Relaxed surfaces of AuAg3Mg2Ge2Te8 (P-4)

Miller indices refer to the conventional cell with roughly a = 6.4 Å, c = 12.4 Å. A slab's termination, or an adsorbate's site, needn't be the most stable one. Unless it was free, the lattice is the bulk crystal's, which may come from another functional.

A (101) slab (6 Ag, 2 Au, 4 Ge, 4 Mg and 16 Te atoms), relaxed in r2SCAN+rVV10 with the first 12 atoms held:
32
Lattice="6.3524 0 0 0 13.9168 0 0 0 24.9466" pbc="T T F"
Te 4.834 4.803 10.678
Te 1.633 11.739 10.661
Mg 0 2.609 11.441
Mg 3.176 9.567 11.441
Te 4.672 0.49 12.06
Te 1.491 7.461 12.095
Ag 3.176 5.359 12.852
Ag 0 12.326 12.856
Te 1.518 3.268 13.668
Te 4.719 10.201 13.66
Ag 3.176 1.159 14.267
Au 0 8.118 14.267
Te 0.939 6.175 7.705
Te 4.109 13.056 7.696
Ag 6.19 0.681 8.294
Ag 3.029 7.636 8.371
Ag 2.809 4.727 8.952
Au 6.014 11.81 8.973
Te 1.805 2.072 9.338
Te 5.008 9.058 9.368
Ge 6.325 6.875 10.036
Ge 3.14 13.822 10.019
Te 4.885 5.928 14.927
Te 1.712 12.862 14.934
Ge 6.306 3.824 15.722
Ge 3.139 10.766 15.702
Mg 2.608 6.426 16.365
Te 1.468 8.923 16.42
Mg 5.838 13.356 16.445
Te 4.695 1.937 16.451
Te 1.31 4.5 17.744
Te 4.463 11.425 17.756

A (101) slab (6 Ag, 2 Au, 4 Ge, 4 Mg and 16 Te atoms), relaxed in r2SCAN+rVV10 with the first 10 atoms held:
32
Lattice="6.3524 0 0 0 13.9168 0 0 0 25.7083" pbc="T T F"
Mg 0 2.609 11.441
Mg 3.176 9.567 11.441
Te 4.672 0.49 12.06
Te 1.491 7.461 12.095
Ag 3.176 5.359 12.852
Ag 0 12.326 12.856
Te 1.518 3.268 13.668
Te 4.719 10.201 13.66
Ag 3.176 1.159 14.267
Au 0 8.118 14.267
Te 4.245 13.171 7.771
Te 1.038 6.162 7.897
Ag 3.044 7.711 8.585
Au 6.138 12.097 9.094
Te 1.476 1.812 9.234
Ag 2.551 4.3 9.182
Te 5.089 9.141 9.444
Ge 3.165 13.898 9.954
Ge 6.185 6.85 10.071
Te 4.744 4.746 10.688
Te 1.726 11.811 10.773
Te 1.641 12.905 14.989
Te 4.786 5.987 15.078
Mg 1.881 6.131 15.138
Ge 3.038 10.769 15.636
Ge 6.209 3.835 15.698
Mg 5.695 13.449 16.331
Te 4.587 2.003 16.53
Te 1.98 8.568 16.547
Ag 5.891 9.598 16.644
Te 1.377 4.78 17.481
Te 4.373 11.5 17.748

A (001) slab (3 Ag, 1 Au, 2 Ge, 2 Mg and 8 Te atoms), relaxed in r2SCAN+rVV10 with the first 6 atoms held:
16
Lattice="6.3524 0 0 0 6.3524 0 0 0 26.7824" pbc="T T F"
Te 4.719 1.491 11.815
Te 1.633 4.861 11.815
Au 0 0 13.391
Mg 3.176 3.176 13.391
Te 1.491 1.633 14.967
Te 4.861 4.719 14.967
Te 1.785 1.53 8.644
Te 4.567 4.822 8.644
Mg 0 0 9.987
Ag 0 3.176 10.146
Ge 3.176 0 10.213
Ge 0 3.176 16.522
Ag 3.176 0 16.662
Te 5.139 1.475 18.04
Te 1.213 4.877 18.04
Ag 3.176 3.176 18.119

A (102) slab (9 Ag, 3 Au, 6 Ge, 6 Mg and 24 Te atoms), relaxed in r2SCAN+rVV10 with the first 16 atoms held:
48
Lattice="6.3524 0 0 0 17.7408 0 0 0 25.6237" pbc="T T F"
Te 1.491 8.712 11.634
Te 1.633 13.224 11.638
Ag 3.176 2.047 11.685
Ag 3.176 6.479 11.682
Mg 3.176 10.917 11.685
Ge 3.176 15.339 11.672
Te 1.681 17.481 11.695
Te 1.518 4.237 11.79
Te 4.672 15.307 13.814
Te 4.834 2.095 13.877
Ge 0 4.22 13.916
Te 4.861 6.373 13.914
Au 0 8.642 13.902
Ag 0 13.081 13.906
Mg 0 17.513 13.902
Te 4.719 10.81 13.99
Te 1.354 13.212 6.504
Te 1.67 4.118 7.217
Te 1.634 17.63 7.186
Te 1.284 8.824 7.253
Ag 2.737 11.134 7.889
Mg 2.656 15.076 7.937
Ge 2.759 1.976 8.042
Ag 2.598 6.577 7.97
Au 0.987 13.158 9.086
Te 4.846 1.998 9.461
Mg 0.005 4.428 9.469
Te 4.847 6.693 9.476
Ge 6.344 8.86 9.453
Te 4.989 11.089 9.537
Ag 6.326 17.335 9.472
Te 4.81 15.042 9.66
Te 1.679 8.542 16.039
Te 1.823 13.007 15.994
Te 1.356 4.236 16.137
Ge 3.125 10.699 16.076
Ag 3.284 2.248 16.179
Te 1.522 17.498 16.24
Mg 3.398 6.266 16.325
Ag 3.361 15.355 16.289
Mg 5.849 12.908 17.38
Ag 5.818 8.377 17.629
Ge 5.737 17.355 17.639
Au 5.46 3.968 17.762
Te 4.462 10.75 18.285
Te 4.573 1.639 18.58
Te 4.86 15.185 18.635
Te 4.58 6.253 18.747

A (110) slab (9 Ag, 3 Au, 6 Ge, 6 Mg and 24 Te atoms), relaxed in r2SCAN+rVV10 with the first 16 atoms held:
48
Lattice="8.9837 0 0 0 12.3824 0 0 0 25.7809" pbc="T T F"
Te 4.592 1.576 11.692
Ag 2.246 3.1 11.728
Ge 6.738 3.077 11.728
Te 0.115 7.794 11.712
Te 4.377 7.794 11.744
Ge 2.246 9.306 11.728
Ag 6.738 9.282 11.728
Te 8.883 1.576 11.765
Te 6.722 4.588 13.859
Te 2.21 10.806 13.874
Au 0 0 13.974
Mg 4.492 0 13.974
Mg 0 6.191 13.974
Ag 4.492 6.191 13.974
Te 2.262 4.588 14.089
Te 6.774 10.806 14.075
Te 4.611 1.526 6.788
Te 8.722 7.892 6.973
Te 0.361 1.285 7.086
Te 4.6 7.632 7.207
Ag 6.981 2.483 7.84
Ag 2.165 8.656 7.955
Ge 2.539 2.239 8.151
Ge 6.676 8.753 8.25
Au 4.067 0.417 9.227
Te 2.078 4.515 9.317
Ag 8.864 6.417 9.311
Mg 4.365 6.068 9.532
Te 6.298 10.999 9.48
Mg 8.73 12.377 9.489
Te 6.739 4.585 9.596
Te 2.102 10.856 9.611
Te 0.065 1.587 16.184
Te 4.457 1.674 16.18
Ge 2.223 3.06 16.203
Te 4.6 7.832 16.197
Te 8.963 7.868 16.19
Ge 6.763 9.303 16.241
Ag 2.325 9.555 16.437
Ag 6.864 3.44 16.452
Au 3.582 12.034 17.576
Ag 8.644 5.645 17.695
Mg 0.406 11.715 17.801
Mg 4.771 5.615 17.857
Te 6.712 10.939 18.18
Te 2.202 4.531 18.299
Te 6.757 4.293 19.033
Te 2.336 10.365 19.095

A (110) slab (9 Ag, 3 Au, 6 Ge, 6 Mg and 24 Te atoms), relaxed in r2SCAN+rVV10 with the first 16 atoms held:
48
Lattice="8.9837 0 0 0 12.3824 0 0 0 25.7809" pbc="T T F"
Te 4.592 1.576 11.692
Ag 2.246 3.1 11.728
Ge 6.738 3.077 11.728
Te 0.115 7.794 11.712
Te 4.377 7.794 11.744
Ge 2.246 9.306 11.728
Ag 6.738 9.282 11.728
Te 8.883 1.576 11.765
Te 6.722 4.588 13.859
Te 2.21 10.806 13.874
Au 0 0 13.974
Mg 4.492 0 13.974
Mg 0 6.191 13.974
Ag 4.492 6.191 13.974
Te 2.262 4.588 14.089
Te 6.774 10.806 14.075
Te 4.615 1.532 6.793
Te 8.766 7.898 6.97
Te 0.362 1.28 7.094
Te 4.642 7.617 7.201
Ag 6.984 2.479 7.854
Ag 2.216 8.637 7.96
Ge 2.541 2.229 8.164
Ge 6.722 8.693 8.317
Au 4.078 0.41 9.226
Te 2.07 4.51 9.321
Ag 8.857 6.416 9.299
Mg 4.352 6.072 9.516
Te 6.303 10.995 9.47
Mg 8.726 12.364 9.488
Te 6.733 4.589 9.606
Te 2.111 10.85 9.612
Te 0.066 1.574 16.197
Te 4.447 1.666 16.196
Ge 2.215 3.061 16.2
Te 4.618 7.829 16.205
Te 8.968 7.868 16.199
Ge 6.776 9.313 16.244
Ag 6.871 3.437 16.436
Ag 2.339 9.543 16.409
Au 3.553 12.017 17.563
Ag 8.641 5.637 17.694
Mg 4.761 5.593 17.845
Mg 0.427 11.694 17.805
Te 6.731 10.956 18.176
Te 2.197 4.53 18.297
Te 6.753 4.277 19.023
Te 2.353 10.313 19.084

A (103) slab (9 Ag, 3 Au, 6 Ge, 6 Mg and 24 Te atoms), relaxed in r2SCAN+rVV10 with the first 18 atoms held:
48
Lattice="6.3524 0 0 0 22.7267 0 0 0 24.8145" pbc="T T F"
Ge 0 7.733 10.692
Ge 3.176 19.076 10.661
Te 4.861 9.845 11.11
Te 1.681 21.173 11.101
Ag 3.176 0.71 11.542
Au 0 12.073 11.542
Te 1.518 2.837 12.071
Te 4.719 14.182 12.051
Ag 3.176 5.057 12.403
Ag 0 16.426 12.411
Te 1.491 7.257 12.792
Te 4.672 18.627 12.755
Mg 3.176 9.41 13.273
Mg 0 20.773 13.273
Te 4.834 0.329 13.701
Te 1.633 11.681 13.676
Ge 3.176 13.75 14.122
Ge 0 2.407 14.153
Te 1.969 3.653 7.858
Te 5.458 14.313 7.957
Te 0.866 8.2 8.279
Te 4.434 19.252 8.436
Ge 2.415 1.187 8.652
Ag 2.645 6.221 8.697
Au 5.372 16.788 8.689
Te 1.183 12.9 9.227
Te 4.942 1.099 9.339
Ag 2.977 9.265 9.384
Ag 5.906 21.262 9.431
Mg 6.35 3.467 9.734
Mg 3.216 14.862 9.727
Te 4.778 5.679 10.246
Te 1.552 17.08 10.175
Te 5.041 4.653 14.526
Te 1.785 15.958 14.524
Ag 5.715 11.074 15.234
Ag 3.427 18.15 15.185
Au 0.598 6.388 15.338
Ag 2.581 22.581 15.277
Te 4.707 8.413 15.398
Te 1.374 20.102 15.589
Mg 2.568 4.623 15.852
Mg 5.899 15.603 16.031
Te 1.39 2.133 16.317
Te 4.442 13.267 16.324
Ge 5.162 20.009 16.473
Te 2.522 7.32 16.914
Te 4.829 17.636 17.526

A (113) slab (12 Ag, 4 Au, 8 Ge, 8 Mg and 32 Te atoms), relaxed in r2SCAN+rVV10 with the first 24 atoms held:
64
Lattice="8.9837 0 0 4.4918 18.3006 0 0 0 26.2955" pbc="T T F"
Te 0.115 0.324 11.148
Te 4.377 0.301 11.169
Mg 4.492 15.875 11.497
Ag 8.984 15.875 11.497
Te 6.701 4.078 11.789
Te 2.282 3.93 11.925
Ge 2.246 1.335 12.271
Ag 6.738 1.319 12.254
Te 9.084 7.817 12.633
Te 4.391 7.764 12.683
Au 4.492 5.071 13.017
Mg 8.984 5.071 13.017
Te 6.722 11.567 13.278
Te 11.245 11.398 13.434
Ge 2.246 8.806 13.763
Ag 6.738 8.822 13.78
Te 4.377 15.294 14.208
Te 9.099 15.317 14.187
Ag 4.492 12.567 14.537
Mg 8.984 12.567 14.537
Te 2.21 0.771 14.828
Te 6.774 0.623 14.964
Ag 6.738 16.312 15.293
Ge 11.23 16.328 15.31
Te 2.4 0.152 6.933
Te 6.794 0.008 7.924
Te 8.809 3.732 7.985
Te 4.569 4.027 7.986
Ag 0.37 1.064 8.475
Mg 4.335 1.286 8.471
Ag 7.328 16.384 8.569
Te 2.028 7.336 8.709
Ge 9.974 16.245 8.71
Te 6.764 7.284 8.81
Ag 2.124 4.67 9.228
Ge 6.743 4.711 9.249
Te 8.81 11.066 9.346
Te 4.583 11.081 9.417
Mg 4.344 8.323 9.918
Au 8.902 8.459 9.971
Te 11.26 14.654 10.312
Te 6.716 14.556 10.513
Ag 11.141 11.767 10.676
Ge 6.715 11.895 10.667
Te 4.757 4.259 15.608
Te 8.883 4.205 15.658
Ag 2.317 5.417 15.972
Mg 4.454 1.54 16.284
Te 2.327 8.176 16.301
Au 8.907 1.366 16.421
Te 6.873 7.811 16.378
Mg 4.745 9.467 16.626
Ag 8.952 9.458 16.872
Ge 6.809 5.207 17.049
Te 4.719 12.089 17.293
Te 8.868 12.095 17.263
Ag 11.282 13.264 17.611
Mg 4.758 17.324 17.785
Te 11.229 16.026 17.904
Te 6.92 15.665 18.009
Au 9.018 17.53 18.252
Ge 6.804 13.063 18.764
Te 0.799 1.5 18.939
Te 3.612 1.547 18.966

A (113) slab (12 Ag, 4 Au, 8 Ge, 8 Mg and 32 Te atoms), relaxed in r2SCAN+rVV10 with the first 24 atoms held:
64
Lattice="8.9837 0 0 4.4918 18.3006 0 0 0 26.2955" pbc="T T F"
Te 0.115 0.324 11.148
Te 4.377 0.301 11.169
Mg 4.492 15.875 11.497
Ag 8.984 15.875 11.497
Te 6.701 4.078 11.789
Te 2.282 3.93 11.925
Ge 2.246 1.335 12.271
Ag 6.738 1.319 12.254
Te 9.084 7.817 12.633
Te 4.391 7.764 12.683
Au 4.492 5.071 13.017
Mg 8.984 5.071 13.017
Te 6.722 11.567 13.278
Te 11.245 11.398 13.434
Ge 2.246 8.806 13.763
Ag 6.738 8.822 13.78
Te 4.377 15.294 14.208
Te 9.099 15.317 14.187
Ag 4.492 12.567 14.537
Mg 8.984 12.567 14.537
Te 2.21 0.771 14.828
Te 6.774 0.623 14.964
Ag 6.738 16.312 15.293
Ge 11.23 16.328 15.31
Te 2.417 0.154 6.962
Te 11.306 18.275 7.95
Te 8.872 3.77 8.011
Te 4.645 4.053 7.979
Ag 0.391 1.091 8.49
Mg 4.375 1.304 8.471
Te 2.187 7.346 8.506
Ge 9.974 16.191 8.645
Ag 7.336 16.374 8.583
Te 6.859 7.323 8.912
Ag 2.201 4.701 9.224
Ge 6.804 4.745 9.259
Te 8.839 11.011 9.383
Te 4.596 11.075 9.426
Mg 4.389 8.308 9.913
Au 9.189 8.399 9.92
Te 11.258 14.655 10.326
Te 6.726 14.544 10.524
Ag 11.159 11.795 10.675
Ge 6.73 11.877 10.669
Te 4.767 4.29 15.618
Te 8.877 4.229 15.668
Ag 2.316 5.424 15.992
Mg 4.454 1.575 16.269
Te 2.319 8.188 16.309
Au 8.91 1.398 16.401
Te 6.855 7.833 16.403
Mg 4.731 9.48 16.653
Ag 8.943 9.466 16.877
Ge 6.81 5.223 17.098
Te 4.721 12.113 17.295
Te 8.876 12.107 17.268
Ag 11.284 13.283 17.621
Mg 4.762 17.351 17.76
Te 11.237 16.044 17.909
Te 6.924 15.69 18.013
Au 9.029 17.548 18.246
Ge 6.81 13.083 18.754
Te 0.808 1.524 18.922
Te 3.618 1.567 18.956

A (110) slab (18 Ag, 6 Au, 12 Ge, 12 Mg and 48 Te atoms), relaxed in r2SCAN+rVV10 with the first 48 atoms held:
96
Lattice="8.9837 0 0 0 24.7648 0 0 0 27.9483" pbc="T T F"
Te 4.592 1.576 11.692
Ag 2.246 3.1 11.728
Ge 6.738 3.077 11.728
Te 0.115 7.794 11.712
Te 4.377 7.794 11.744
Ge 2.246 9.306 11.728
Ag 6.738 9.282 11.728
Te 4.592 13.958 11.692
Ag 2.246 15.483 11.728
Ge 6.738 15.459 11.728
Te 0.115 20.177 11.712
Te 4.377 20.177 11.744
Ge 2.246 21.688 11.728
Ag 6.738 21.665 11.728
Te 8.883 1.576 11.765
Te 8.883 13.958 11.765
Te 6.722 4.588 13.859
Te 2.21 10.806 13.874
Te 6.722 16.97 13.859
Te 2.21 23.189 13.874
Au 0 0 13.974
Mg 4.492 0 13.974
Mg 0 6.191 13.974
Ag 4.492 6.191 13.974
Au 0 12.382 13.974
Mg 4.492 12.382 13.974
Mg 0 18.574 13.974
Ag 4.492 18.574 13.974
Te 2.262 4.588 14.089
Te 6.774 10.806 14.075
Te 2.262 16.97 14.089
Te 6.774 23.189 14.075
Te 0.1 1.576 16.184
Ge 2.246 3.077 16.22
Ag 6.738 3.1 16.22
Te 4.607 7.794 16.204
Te 8.869 7.794 16.236
Ag 2.246 9.282 16.22
Ge 6.738 9.306 16.22
Te 0.1 13.958 16.184
Ge 2.246 15.459 16.22
Ag 6.738 15.483 16.22
Te 4.607 20.177 16.204
Te 8.869 20.177 16.236
Ag 2.246 21.665 16.22
Ge 6.738 21.688 16.22
Te 4.391 1.576 16.256
Te 4.391 13.958 16.256
Te 8.981 7.768 6.858
Te 4.703 7.63 7.211
Te 3.912 1.265 7.299
Te 8.78 1.286 7.334
Ge 1.911 2.528 7.942
Ag 2.287 8.75 8.025
Ge 6.945 8.414 8.267
Ag 6.306 2.018 8.361
Te 6.869 22.568 9.04
Te 2.294 16.414 9.083
Te 6.98 10.86 9.22
Ag 8.59 6.43 9.253
Te 1.841 4.651 9.428
Mg 4.24 6.097 9.495
Te 6.561 4.544 9.579
Te 2.167 10.936 9.734
Te 6.82 16.955 9.67
Mg 8.804 24.381 9.673
Te 2.465 23.38 9.843
Mg 4.203 17.921 10.127
Au 5.534 24.488 10.1
Au 4.725 11.694 10.249
Ag 0.45 17.894 10.299
Mg 8.742 11.231 11.423
Mg 0.242 23.613 16.526
Ag 8.534 5.511 17.649
Au 4.259 24.076 17.7
Mg 4.78 5.538 17.821
Au 3.45 12.106 17.849
Te 6.518 10.998 18.106
Te 6.816 23.319 18.214
Te 2.163 4.573 18.279
Mg 0.18 11.999 18.275
Te 2.423 16.927 18.369
Te 7.142 17.033 18.52
Mg 4.744 18.479 18.453
Ag 0.394 18.813 18.695
Te 2.004 23.243 18.728
Te 6.69 4.032 18.865
Te 2.115 10.185 18.908
Ag 2.678 14.401 19.588
Ge 2.038 20.797 19.681
Ag 6.697 21.132 19.923
Ge 7.073 14.91 20.006
Te 5.072 13.648 20.649
Te 0.204 13.668 20.614
Te 4.28 20.013 20.737
Te 0.003 20.151 21.09
